Relaxed surfaces of GeSi (F-43m)

Miller indices refer to the conventional cell with roughly a = 5.5 Å. A slab's termination, or an adsorbate's site, needn't be the most stable one. Unless it was free, the lattice is the bulk crystal's, which may come from another functional.

A (100) slab with Ge6 beyond the crystal's formula (Ge14Si8), relaxed in r2SCAN+rVV10:
22
Lattice="5.5316 0 0 0 5.5316 0 0 0 30.4948" pbc="T T F"
Ge 1.529 1.743 8.027
Ge 3.223 3.436 8.838
Ge 2.477 0.078 9.671
Ge 5.397 2.695 9.669
Si 3.986 1.305 11.084
Si 1.082 4.208 11.087
Ge 2.545 2.765 12.39
Ge 5.314 0.005 12.574
Si 1.198 1.419 13.866
Si 3.895 4.117 13.861
Ge 5.31 2.768 15.247
Ge 2.544 5.529 15.248
Si 3.964 1.347 16.629
Si 1.129 4.18 16.634
Ge 2.548 2.76 17.921
Ge 5.31 0.001 18.104
Si 1.22 1.461 19.411
Si 3.848 4.09 19.408
Ge 2.631 0.071 20.826
Ge 5.243 2.688 20.824
Ge 0.457 4.861 21.657
Ge 4.295 1.023 22.468

A (100) slab with Ge2 beyond the crystal's formula (Ge12Si10), relaxed in r2SCAN+rVV10:
22
Lattice="5.5316 0 0 0 5.5316 0 0 0 27.729" pbc="T T F"
Ge 5.174 0.405 6.717
Ge 3.457 2.123 7.487
Si 1.322 1.343 8.28
Si 4.228 4.26 8.276
Ge 0.089 2.847 9.704
Ge 2.717 5.471 9.711
Si 4.157 1.409 11.008
Si 1.376 4.183 11.194
Ge 5.495 0.066 12.488
Ge 2.801 2.757 12.474
Si 1.388 1.411 13.866
Si 4.143 4.177 13.863
Ge 0.036 2.832 15.241
Ge 2.731 5.523 15.255
Si 4.155 1.417 16.535
Si 1.375 4.174 16.721
Ge 5.443 0.081 18.025
Ge 2.814 2.705 18.018
Si 4.209 4.109 19.449
Si 1.303 1.494 19.453
Ge 2.074 4.889 20.242
Ge 0.357 3.171 21.012

A (100) slab with Si2 beyond the crystal's formula (Ge10Si12), relaxed in r2SCAN+rVV10:
22
Lattice="5.5316 0 0 0 5.5316 0 0 0 30.4948" pbc="T T F"
Si 0.425 4.948 8.263
Ge 2.066 3.307 8.87
Si 1.304 1.144 9.649
Si 4.229 4.07 9.649
Ge 5.439 2.545 11.083
Ge 2.831 5.469 11.083
Si 1.384 3.993 12.39
Si 4.151 1.224 12.57
Ge 2.745 2.631 13.863
Ge 0.025 5.352 13.864
Si 1.383 1.228 15.247
Si 4.149 3.994 15.247
Ge 0.02 2.631 16.632
Ge 2.741 5.352 16.631
Si 4.146 1.224 17.924
Si 1.382 3.993 18.105
Ge 2.859 2.545 19.412
Ge 5.466 5.469 19.412
Si 1.462 1.144 20.846
Si 4.069 4.07 20.846
Ge 0.7 3.307 21.625
Si 2.341 4.948 22.232
